Relaxed structures: K2HfH6

The amount of Rb in K2HfH6 was varied, by putting it in place of one K atom in cells of 54, 27 and 18 atoms. In each cell the atoms and the lattice relaxed.

K2HfH6 (P-62m), relaxed in vdW-DF-cx (VASP):
{"group": "P-62m", "cell": {"a": 6.288, "c": 3.251}, "sites": [["H", "3f", 0, 0.1986, 0], ["H", "3g", 0, 0.689, 0.5], ["Hf", "1b", 0, 0, 0.5], ["K", "2c", "1/3", "2/3", 0]]}

K2HfH6 (P-62m), relaxed in mBEEF (VASP):
{"group": "P-62m", "cell": {"a": 6.4, "c": 3.272}, "sites": [["H", "3f", 0, 0.1936, 0], ["H", "3g", 0, 0.6971, 0.5], ["Hf", "1b", 0, 0, 0.5], ["K", "2c", "1/3", "2/3", 0]]}

K2HfH6 (P-62m), relaxed in r2SCAN+SOC (our DFT code):
{"group": "P-62m", "cell": {"a": 6.316, "c": 3.255}, "sites": [["H", "3f", 0, 0.1971, 0], ["H", "3g", 0, 0.6917, 0.5], ["Hf", "1b", 0, 0, 0.5], ["K", "2c", "1/3", "2/3", 0]]}

Rb substituting for K in K2HfH6 (P-62m), 8.33% Rb, relaxed in HSE06 (our DFT code):
{"group": "R3", "cell": {"a": 11.029, "c": 19.631}, "sites": [["H", "9b", 0.0622, 0.6017, 0.3333], ["H", "9b", 0.063, 0.798, 0.3335], ["H", "9b", 0.0635, 0.7965, 0.5006], ["H", "9b", 0.065, 0.7989, 0.1667], ["H", "9b", 0.065, 0.6007, 0.4993], ["H", "9b", 0.0651, 0.5988, 0.6666], ["H", "9b", 0.202, 0.7708, 0.4173], ["H", "9b", 0.2024, 0.7715, 0.2498], ["H", "9b", 0.2041, 0.7677, 0.5831], ["H", "9b", 0.2047, 0.7683, 0.7497], ["H", "9b", 0.2069, 0.7713, 0.0839], ["H", "9b", 0.2071, 0.7713, 0.9163], ["Hf", "9b", 0.0021, 0.6688, 0.0834], ["Hf", "9b", 0.0026, 0.6684, 0.9166], ["K", "3a", 0, 0, 0.0002], ["K", "3a", 0, 0, 0.1665], ["K", "3a", 0, 0, 0.333], ["K", "3a", 0, 0, 0.4995], ["K", "3a", 0, 0, 0.834], ["K", "9b", 0, 0.3337, "1/6"], ["K", "9b", 0.0004, 0.3337, 0.3333], ["Rb", "3a", 0, 0, 0.6667]]}

Rb substituting for K in K2HfH6 (P-62m), 8.33% Rb, relaxed in PBEsol (our DFT code):
{"group": "R3", "cell": {"a": 10.9, "c": 19.448}, "sites": [["H", "9b", 0.0621, 0.6014, 0.9999], ["H", "9b", 0.0633, 0.7982, 0.0001], ["H", "9b", 0.0637, 0.7968, 0.1673], ["H", "9b", 0.0652, 0.7992, 0.8334], ["H", "9b", 0.0652, 0.6006, 0.1659], ["H", "9b", 0.0653, 0.5986, 0.3333], ["H", "9b", 0.2035, 0.7715, 0.084], ["H", "9b", 0.2038, 0.772, 0.9164], ["H", "9b", 0.2056, 0.7684, 0.2498], ["H", "9b", 0.2062, 0.769, 0.4164], ["H", "9b", 0.2084, 0.7721, 0.7505], ["H", "9b", 0.2087, 0.7721, 0.583], ["Hf", "9b", 0.0022, 0.6688, 0.7501], ["Hf", "9b", 0.0026, 0.6685, 0.5833], ["K", "3a", 0, 0, 0.1663], ["K", "3a", 0, 0, 0.5005], ["K", "3a", 0, 0, 0.6668], ["K", "3a", 0, 0, 0.8332], ["K", "3a", 0, 0, 0.9997], ["K", "9b", 0, 0.3337, 0.8333], ["K", "9b", 0.0005, 0.3339, 0], ["Rb", "3a", 0, 0, 0.3334]]}

Rb substituting for K in K2HfH6 (P-62m), 8.33% Rb, relaxed in r2SCAN (our DFT code):
{"group": "R3", "cell": {"a": 10.99, "c": 19.561}, "sites": [["H", "9b", 0.0621, 0.6016, 0.9999], ["H", "9b", 0.0632, 0.7981, 0.0001], ["H", "9b", 0.0636, 0.7966, 0.1673], ["H", "9b", 0.0651, 0.799, 0.8334], ["H", "9b", 0.0651, 0.6006, 0.166], ["H", "9b", 0.0652, 0.5986, 0.3333], ["H", "9b", 0.2021, 0.7709, 0.084], ["H", "9b", 0.2025, 0.7715, 0.9163], ["H", "9b", 0.2043, 0.7678, 0.2498], ["H", "9b", 0.2049, 0.7684, 0.4164], ["H", "9b", 0.2071, 0.7713, 0.7505], ["H", "9b", 0.2074, 0.7714, 0.583], ["Hf", "9b", 0.0022, 0.6688, 0.7501], ["Hf", "9b", 0.0026, 0.6684, 0.5833], ["K", "3a", 0, 0, 0.1663], ["K", "3a", 0, 0, 0.5005], ["K", "3a", 0, 0, 0.6668], ["K", "3a", 0, 0, 0.8331], ["K", "3a", 0, 0, 0.9997], ["K", "9b", 0, 0.3328, 0.3333], ["K", "9b", 0, 0.3337, 0.8333], ["Rb", "3a", 0, 0, 0.3334]]}

Rb substituting for K in K2HfH6 (P-62m), 8.33% Rb, relaxed in vdW-DF-cx (VASP):
{"group": "R3", "cell": {"a": 10.933, "c": 19.521}, "sites": [["H", "9b", 0.0626, 0.601, 0.9999], ["H", "9b", 0.0637, 0.799, 0.0001], ["H", "9b", 0.0641, 0.7977, 0.1673], ["H", "9b", 0.0656, 0.8, 0.8334], ["H", "9b", 0.0657, 0.6002, 0.1659], ["H", "9b", 0.0657, 0.5982, 0.3333], ["H", "9b", 0.204, 0.7718, 0.084], ["H", "9b", 0.2043, 0.7724, 0.9163], ["H", "9b", 0.2061, 0.7687, 0.2498], ["H", "9b", 0.2067, 0.7693, 0.4164], ["H", "9b", 0.2089, 0.7723, 0.7505], ["H", "9b", 0.2092, 0.7723, 0.583], ["Hf", "9b", 0.0022, 0.6688, 0.7501], ["Hf", "9b", 0.0026, 0.6684, 0.5833], ["K", "3a", 0, 0, 0.1663], ["K", "3a", 0, 0, 0.5006], ["K", "3a", 0, 0, 0.6668], ["K", "3a", 0, 0, 0.8331], ["K", "3a", 0, 0, 0.9997], ["K", "9b", 0, 0.3337, 0.8333], ["K", "9b", 0.0006, 0.334, 0], ["Rb", "3a", 0, 0, 0.3334]]}

Rb substituting for K in K2HfH6 (P-62m), 8.33% Rb, relaxed in mBEEF (VASP):
{"group": "R3", "cell": {"a": 11.13, "c": 19.667}, "sites": [["H", "9b", 0.0613, 0.6029, 0.3333], ["H", "9b", 0.0621, 0.7959, 0.3334], ["H", "9b", 0.0624, 0.7944, 0.5007], ["H", "9b", 0.0639, 0.7967, 0.1667], ["H", "9b", 0.064, 0.6017, 0.4994], ["H", "9b", 0.0641, 0.5999, 0.6666], ["H", "9b", 0.1985, 0.7692, 0.4173], ["H", "9b", 0.1989, 0.7698, 0.2497], ["H", "9b", 0.2006, 0.766, 0.5832], ["H", "9b", 0.2012, 0.7666, 0.7497], ["H", "9b", 0.2033, 0.7694, 0.0838], ["H", "9b", 0.2035, 0.7694, 0.9163], ["Hf", "9b", 0.0021, 0.6687, 0.0834], ["Hf", "9b", 0.0025, 0.6683, 0.9166], ["K", "3a", 0, 0, 0.0002], ["K", "3a", 0, 0, 0.1665], ["K", "3a", 0, 0, 0.333], ["K", "3a", 0, 0, 0.4994], ["K", "3a", 0, 0, 0.8341], ["K", "9b", 0.0001, 0.3337, 0.1667], ["K", "9b", 0.0003, 0.3336, 0.3333], ["Rb", "3a", 0, 0, 0.6667]]}

Rb substituting for K in K2HfH6 (P-62m), 8.33% Rb, relaxed in r2SCAN+SOC (our DFT code):
{"group": "R3", "cell": {"a": 10.985, "c": 19.551}, "sites": [["H", "9b", 0.062, 0.6016, 0.9999], ["H", "9b", 0.0631, 0.798, 0.0001], ["H", "9b", 0.0635, 0.7966, 0.1673], ["H", "9b", 0.065, 0.799, 0.8334], ["H", "9b", 0.0651, 0.6006, 0.1659], ["H", "9b", 0.0652, 0.5986, 0.3333], ["H", "9b", 0.202, 0.771, 0.084], ["H", "9b", 0.2024, 0.7716, 0.9164], ["H", "9b", 0.2042, 0.7677, 0.2498], ["H", "9b", 0.2048, 0.7683, 0.4164], ["H", "9b", 0.2071, 0.7714, 0.7505], ["H", "9b", 0.2073, 0.7714, 0.583], ["Hf", "9b", 0.0022, 0.6689, 0.7501], ["Hf", "9b", 0.0027, 0.6685, 0.5833], ["K", "3a", 0, 0, 0.1662], ["K", "3a", 0, 0, 0.5006], ["K", "3a", 0, 0, 0.6668], ["K", "3a", 0, 0, 0.8331], ["K", "3a", 0, 0, 0.9997], ["K", "9b", 0, 0.3337, 0.8333], ["K", "9b", 0.0006, 0.3339, 0], ["Rb", "3a", 0, 0, 0.3334]]}

Rb substituting for K in K2HfH6 (P-62m), 16.7% Rb, relaxed in HSE06 (our DFT code):
{"group": "R3", "cell": {"a": 11.074, "c": 9.827}, "sites": [["H", "9b", 0.0975, 0.5604, 0.8337], ["H", "9b", 0.0979, 0.5629, 0.499], ["H", "9b", 0.1026, 0.5637, 0.1674], ["H", "9b", 0.128, 0.7309, 0.6666], ["H", "9b", 0.131, 0.7299, 0.9988], ["H", "9b", 0.1316, 0.7324, 0.3345], ["Hf", "9b", 0.0018, 0.6671, 0.1667], ["K", "3a", 0, 0, 0.3343], ["K", "3a", 0, 0, 0.6661], ["K", "9b", 0, 0.3334, 0.3333], ["Rb", "3a", 0, 0, 0.9999]]}

Rb substituting for K in K2HfH6 (P-62m), 16.7% Rb, relaxed in PBEsol (our DFT code):
{"group": "R3", "cell": {"a": 10.941, "c": 9.738}, "sites": [["H", "9b", 0.0984, 0.5597, 0.1672], ["H", "9b", 0.0988, 0.5624, 0.8323], ["H", "9b", 0.1034, 0.5628, 0.5006], ["H", "9b", 0.1283, 0.7313, 0.0001], ["H", "9b", 0.1313, 0.7302, 0.3321], ["H", "9b", 0.132, 0.7326, 0.6678], ["Hf", "9b", 0.0019, 0.6671, 0.5], ["K", "3a", 0, 0, 0.6673], ["K", "3a", 0, 0, 0.9996], ["K", "9b", 0.0002, 0.3335, 0], ["Rb", "3a", 0, 0, 0.3333]]}

Rb substituting for K in K2HfH6 (P-62m), 16.7% Rb, relaxed in r2SCAN (our DFT code):
{"group": "R3", "cell": {"a": 11.034, "c": 9.795}, "sites": [["H", "9b", 0.0974, 0.5601, 0.1671], ["H", "9b", 0.0978, 0.5628, 0.8322], ["H", "9b", 0.1028, 0.5636, 0.5007], ["H", "9b", 0.1279, 0.7309, 0.9999], ["H", "9b", 0.1312, 0.73, 0.3321], ["H", "9b", 0.1319, 0.7326, 0.668], ["Hf", "9b", 0.0019, 0.6671, 0.5], ["K", "3a", 0, 0, 0.6674], ["K", "3a", 0, 0, 0.9996], ["K", "9b", 0.0003, 0.3335, 0], ["Rb", "3a", 0, 0, 0.3332]]}

Rb substituting for K in K2HfH6 (P-62m), 16.7% Rb, relaxed in vdW-DF-cx (VASP):
{"group": "R3", "cell": {"a": 10.974, "c": 9.774}, "sites": [["H", "9b", 0.0987, 0.5596, 0.1672], ["H", "9b", 0.099, 0.562, 0.8322], ["H", "9b", 0.1036, 0.5627, 0.5006], ["H", "9b", 0.1291, 0.7317, 0], ["H", "9b", 0.1322, 0.7307, 0.3321], ["H", "9b", 0.1328, 0.733, 0.6679], ["Hf", "9b", 0.0018, 0.6671, 0.5], ["K", "3a", 0, 0, 0.6673], ["K", "3a", 0, 0, 0.9996], ["K", "9b", 0.0003, 0.3335, 0], ["Rb", "3a", 0, 0, 0.3332]]}

Rb substituting for K in K2HfH6 (P-62m), 16.7% Rb, relaxed in mBEEF (VASP):
{"group": "R3", "cell": {"a": 11.178, "c": 9.842}, "sites": [["H", "9b", 0.0955, 0.5619, 0.167], ["H", "9b", 0.0958, 0.5643, 0.8322], ["H", "9b", 0.1008, 0.5653, 0.5007], ["H", "9b", 0.1256, 0.7294, 0.9998], ["H", "9b", 0.1289, 0.7287, 0.3322], ["H", "9b", 0.1295, 0.7312, 0.668], ["Hf", "9b", 0.0018, 0.6671, 0.5], ["K", "3a", 0, 0, 0.6678], ["K", "3a", 0, 0, 0.9992], ["K", "9b", 0.0001, 0.3334, 0.6667], ["Rb", "3a", 0, 0, 0.3332]]}

Rb substituting for K in K2HfH6 (P-62m), 16.7% Rb, relaxed in r2SCAN+SOC (our DFT code):
{"group": "R3", "cell": {"a": 11.031, "c": 9.787}, "sites": [["H", "9b", 0.0974, 0.5602, 0.1671], ["H", "9b", 0.0978, 0.5628, 0.8322], ["H", "9b", 0.1027, 0.5636, 0.5007], ["H", "9b", 0.1279, 0.7309, 0.9999], ["H", "9b", 0.1311, 0.7299, 0.3321], ["H", "9b", 0.1318, 0.7325, 0.668], ["Hf", "9b", 0.0019, 0.6671, 0.5], ["K", "3a", 0, 0, 0.6674], ["K", "3a", 0, 0, 0.9995], ["K", "9b", 0.0003, 0.3335, 0], ["Rb", "3a", 0, 0, 0.3332]]}

Rb substituting for K in K2HfH6 (P-62m), 25% Rb, relaxed in HSE06 (our DFT code):
{"group": "P-6", "cell": {"a": 6.419, "c": 6.559}, "sites": [["H", "3j", 0.4735, 0.1399, 0], ["H", "3k", 0.4689, 0.1398, 0.5], ["H", "6l", 0.3659, 0.3405, 0.2524], ["Hf", "2i", "2/3", "1/3", 0.2506], ["K", "1b", 0, 0, 0.5], ["K", "1c", "1/3", "2/3", 0], ["K", "1d", "1/3", "2/3", 0.5], ["Rb", "1a", 0, 0, 0]]}

Rb substituting for K in K2HfH6 (P-62m), 25% Rb, relaxed in PBEsol (our DFT code):
{"group": "P-6", "cell": {"a": 6.34, "c": 6.499}, "sites": [["H", "3j", 0.4734, 0.1391, 0], ["H", "3k", 0.4684, 0.1391, 0.5], ["H", "6l", 0.3635, 0.3404, 0.2526], ["Hf", "2i", "2/3", "1/3", 0.2507], ["K", "1b", 0, 0, 0.5], ["K", "1c", "1/3", "2/3", 0], ["K", "1d", "1/3", "2/3", 0.5], ["Rb", "1a", 0, 0, 0]]}

Rb substituting for K in K2HfH6 (P-62m), 25% Rb, relaxed in r2SCAN (our DFT code):
{"group": "P-6", "cell": {"a": 6.396, "c": 6.538}, "sites": [["H", "3j", 0.4737, 0.1396, 0], ["H", "3k", 0.4686, 0.1395, 0.5], ["H", "6l", 0.3658, 0.3408, 0.2526], ["Hf", "2i", "2/3", "1/3", 0.2507], ["K", "1b", 0, 0, 0.5], ["K", "1c", "1/3", "2/3", 0], ["K", "1d", "1/3", "2/3", 0.5], ["Rb", "1a", 0, 0, 0]]}

Rb substituting for K in K2HfH6 (P-62m), 25% Rb, relaxed in vdW-DF-cx (VASP):
{"group": "P-6", "cell": {"a": 6.359, "c": 6.523}, "sites": [["H", "3j", 0.4723, 0.1378, 0], ["H", "3k", 0.4671, 0.1378, 0.5], ["H", "6l", 0.3627, 0.3403, 0.2526], ["Hf", "2i", "2/3", "1/3", 0.2507], ["K", "1b", 0, 0, 0.5], ["K", "1c", "1/3", "2/3", 0], ["K", "1d", "1/3", "2/3", 0.5], ["Rb", "1a", 0, 0, 0]]}

Rb substituting for K in K2HfH6 (P-62m), 25% Rb, relaxed in mBEEF (VASP):
{"group": "P-6", "cell": {"a": 6.48, "c": 6.57}, "sites": [["H", "3j", 0.4767, 0.1435, 0], ["H", "3k", 0.472, 0.1433, 0.5], ["H", "6l", 0.3716, 0.3413, 0.2524], ["Hf", "2i", "2/3", "1/3", 0.2506], ["K", "1b", 0, 0, 0.5], ["K", "1c", "1/3", "2/3", 0], ["K", "1d", "1/3", "2/3", 0.5], ["Rb", "1a", 0, 0, 0]]}

Rb substituting for K in K2HfH6 (P-62m), 25% Rb, relaxed in r2SCAN+SOC (our DFT code):
{"group": "P-6", "cell": {"a": 6.395, "c": 6.533}, "sites": [["H", "3j", 0.4738, 0.1397, 0], ["H", "3k", 0.4687, 0.1396, 0.5], ["H", "6l", 0.366, 0.3408, 0.2526], ["Hf", "2i", "2/3", "1/3", 0.2506], ["K", "1b", 0, 0, 0.5], ["K", "1c", "1/3", "2/3", 0], ["K", "1d", "1/3", "2/3", 0.5], ["Rb", "1a", 0, 0, 0]]}
